Relaxed structures from a DFT study of the step O-H* + MoO2Cl2 → O-MoO2Cl* + HCl on Si(100)-(2×1), with one OH and one H on each dimer, and every OH on the same side of the row

They can include metastable forms, forms that only their symmetry keeps from distorting, and reference structures, such as a clean host or a free molecule. Many lattices were held, and may come from another functional. Learned potentials proposed many of the starting structures, and made any amorphous part.

A slab (1 Cl, 23 H, 1 Mo, 6 O and 56 Si atoms), relaxed in r2SCAN+rVV10 with the first 32 atoms held:
87
Lattice="10.8715 0 0 0 10.8715 0 0 0 23" pbc="T T F"
H 0.806 0.806 4.756
H 6.239 0.804 4.75
H 1.912 1.912 4.756
H 7.35 1.914 4.75
H 3.524 3.524 4.756
H 8.957 3.522 4.75
H 4.63 4.63 4.756
H 10.068 4.632 4.75
H 0.804 6.239 4.75
H 6.242 6.242 4.756
H 7.348 7.348 4.756
H 1.914 7.35 4.75
H 3.522 8.957 4.75
H 8.959 8.959 4.756
H 4.632 10.068 4.75
H 10.066 10.066 4.756
Si 0 0 5.678
Si 5.436 0 5.678
Si 2.718 2.718 5.678
Si 8.154 2.718 5.678
Si 0 5.436 5.678
Si 5.436 5.436 5.678
Si 2.718 8.154 5.678
Si 8.154 8.154 5.678
Si 4.077 1.359 7.037
Si 9.513 1.359 7.037
Si 1.359 4.077 7.037
Si 6.795 4.077 7.037
Si 4.077 6.795 7.037
Si 9.513 6.795 7.037
Si 1.359 9.513 7.037
Si 6.795 9.513 7.037
Si 8.134 0.023 8.392
Si 5.465 2.699 8.389
Si 10.847 2.742 8.391
Si 8.168 5.414 8.394
Si 2.693 5.461 8.391
Si 0.023 8.14 8.393
Si 5.413 8.174 8.392
Si 2.737 10.843 8.39
Si 1.349 1.349 9.661
Si 4.087 4.086 9.659
Si 6.786 6.792 9.677
Si 9.513 9.519 9.676
Si 6.806 1.366 9.826
Si 9.509 4.079 9.825
Si 1.357 6.799 9.825
Si 4.072 9.503 9.826
Si 2.747 2.689 10.943
Si 10.867 0.007 11.01
Si 5.424 5.439 11.011
Si 8.178 8.127 10.979
Si 8.164 2.723 11.238
Si 10.863 5.445 11.215
Si 2.717 8.142 11.236
Si 5.448 10.863 11.199
Si 4.03 1.415 12.446
Si 1.449 3.993 12.384
Si 6.871 9.425 12.424
Si 9.576 1.296 12.524
Si 6.733 4.156 12.476
Si 4.127 6.719 12.524
Si 9.446 6.856 12.502
Si 1.284 9.571 12.474
Si 0.591 2.205 13.642
Si 2.257 0.473 13.667
Si 4.952 3.198 13.669
Si 3.204 4.859 13.675
Si 7.635 5.952 13.702
Si 5.937 7.672 13.695
Si 10.366 8.661 13.7
Si 8.626 10.34 13.691
H 2.609 0.142 15.079
H 5.294 2.829 15.075
H 7.948 5.582 15.111
O 10.646 5.552 15.086
H 10.732 8.337 15.108
O 0.359 2.714 15.229
O 2.567 5.039 15.215
O 5.479 8.137 15.222
O 8.002 10.641 15.209
H 6.045 8.797 15.638
H 8.549 0.262 15.828
H 3.135 5.374 15.916
Mo 10.858 4.275 16.172
O 9.336 4.003 16.841
Cl 1.278 4.772 17.989

A slab (1 Cl, 23 H, 1 Mo, 6 O and 56 Si atoms), relaxed in rev-vdW-DF2 with the first 32 atoms held:
87
Lattice="10.8715 0 0 0 10.8715 0 0 0 23" pbc="T T F"
H 0.806 0.806 4.756
H 6.239 0.804 4.75
H 1.912 1.912 4.756
H 7.35 1.914 4.75
H 3.524 3.524 4.756
H 8.957 3.522 4.75
H 4.63 4.63 4.756
H 10.068 4.632 4.75
H 0.804 6.239 4.75
H 6.242 6.242 4.756
H 7.348 7.348 4.756
H 1.914 7.35 4.75
H 3.522 8.957 4.75
H 8.959 8.959 4.756
H 4.632 10.068 4.75
H 10.066 10.066 4.756
Si 0 0 5.678
Si 5.436 0 5.678
Si 2.718 2.718 5.678
Si 8.154 2.718 5.678
Si 0 5.436 5.678
Si 5.436 5.436 5.678
Si 2.718 8.154 5.678
Si 8.154 8.154 5.678
Si 4.077 1.359 7.037
Si 9.513 1.359 7.037
Si 1.359 4.077 7.037
Si 6.795 4.077 7.037
Si 4.077 6.795 7.037
Si 9.513 6.795 7.037
Si 1.359 9.513 7.037
Si 6.795 9.513 7.037
Si 8.134 0.022 8.403
Si 5.461 2.699 8.401
Si 10.849 2.742 8.405
Si 8.174 5.413 8.404
Si 2.692 5.459 8.403
Si 0.022 8.135 8.403
Si 5.415 8.175 8.404
Si 2.736 10.849 8.404
Si 1.353 1.356 9.694
Si 4.08 4.081 9.685
Si 6.793 6.792 9.694
Si 9.511 9.512 9.695
Si 6.804 1.367 9.842
Si 9.515 4.08 9.849
Si 1.352 6.793 9.845
Si 4.073 9.509 9.842
Si 2.739 2.701 11.006
Si 5.436 5.43 11.025
Si 8.178 8.126 11.019
Si 0.001 10.865 11.033
Si 2.715 8.143 11.248
Si 5.447 10.868 11.229
Si 8.163 2.723 11.259
Si 10.866 5.44 11.261
Si 9.572 1.284 12.538
Si 4.036 1.418 12.499
Si 1.448 4.009 12.483
Si 6.734 4.15 12.515
Si 4.133 6.72 12.519
Si 6.867 9.434 12.47
Si 1.286 9.56 12.513
Si 9.445 6.852 12.552
Si 2.266 0.456 13.721
Si 0.575 2.175 13.681
Si 4.958 3.202 13.734
Si 3.229 4.902 13.744
Si 5.918 7.673 13.724
Si 8.628 10.346 13.742
Si 7.623 5.952 13.752
Si 10.371 8.654 13.761
H 2.612 0.119 15.146
H 5.325 2.825 15.144
H 7.904 5.584 15.18
H 10.753 8.317 15.175
O 0.248 2.606 15.298
O 2.67 5.217 15.297
O 10.539 5.439 15.287
O 5.396 8.111 15.261
O 7.992 10.681 15.266
H 5.962 8.753 15.727
H 8.511 0.381 15.858
H 3.247 5.737 15.884
Mo 10.614 4.082 16.312
O 9.026 3.785 16.843
Cl 1.027 4.447 18.151

A slab (1 Cl, 23 H, 1 Mo, 6 O and 56 Si atoms), relaxed in PBEsol with the first 32 atoms held:
87
Lattice="10.8715 0 0 0 10.8715 0 0 0 23" pbc="T T F"
H 0.806 0.806 4.756
H 6.239 0.804 4.75
H 1.912 1.912 4.756
H 7.35 1.914 4.75
H 3.524 3.524 4.756
H 8.957 3.522 4.75
H 4.63 4.63 4.756
H 10.068 4.632 4.75
H 0.804 6.239 4.75
H 6.242 6.242 4.756
H 7.348 7.348 4.756
H 1.914 7.35 4.75
H 3.522 8.957 4.75
H 8.959 8.959 4.756
H 4.632 10.068 4.75
H 10.066 10.066 4.756
Si 0 0 5.678
Si 5.436 0 5.678
Si 2.718 2.718 5.678
Si 8.154 2.718 5.678
Si 0 5.436 5.678
Si 5.436 5.436 5.678
Si 2.718 8.154 5.678
Si 8.154 8.154 5.678
Si 4.077 1.359 7.037
Si 9.513 1.359 7.037
Si 1.359 4.077 7.037
Si 6.795 4.077 7.037
Si 4.077 6.795 7.037
Si 9.513 6.795 7.037
Si 1.359 9.513 7.037
Si 6.795 9.513 7.037
Si 8.133 0.024 8.392
Si 5.466 2.701 8.39
Si 10.845 2.744 8.39
Si 8.166 5.412 8.394
Si 2.692 5.462 8.391
Si 0.025 8.141 8.392
Si 5.412 8.175 8.392
Si 2.736 10.841 8.391
Si 1.344 1.347 9.661
Si 4.089 4.091 9.661
Si 6.782 6.789 9.678
Si 9.516 9.52 9.675
Si 6.806 1.368 9.826
Si 9.507 4.078 9.824
Si 1.361 6.803 9.825
Si 4.07 9.501 9.827
Si 2.753 2.682 10.938
Si 10.863 0.009 11.019
Si 5.42 5.444 11.024
Si 8.192 8.113 10.975
Si 8.165 2.72 11.239
Si 10.863 5.446 11.205
Si 2.723 8.139 11.242
Si 5.448 10.862 11.192
Si 4.032 1.411 12.445
Si 1.447 3.992 12.365
Si 6.874 9.417 12.399
Si 9.569 1.295 12.537
Si 6.737 4.155 12.475
Si 4.128 6.723 12.549
Si 9.455 6.847 12.506
Si 1.287 9.572 12.472
Si 0.592 2.211 13.634
Si 2.253 0.478 13.664
Si 4.953 3.198 13.662
Si 3.198 4.844 13.669
Si 7.641 5.946 13.702
Si 5.958 7.677 13.699
Si 10.368 8.66 13.693
Si 8.62 10.321 13.683
H 2.605 0.148 15.089
H 5.291 2.828 15.083
H 7.963 5.565 15.121
O 10.653 5.597 15.093
H 10.732 8.34 15.116
O 0.371 2.749 15.223
O 2.53 4.988 15.214
O 5.555 8.19 15.235
O 7.96 10.577 15.208
H 6.15 8.883 15.582
H 8.524 0.141 15.87
H 3.097 5.281 15.951
Mo 0.047 4.316 16.171
O 9.417 4.043 16.894
Cl 1.353 4.826 17.972
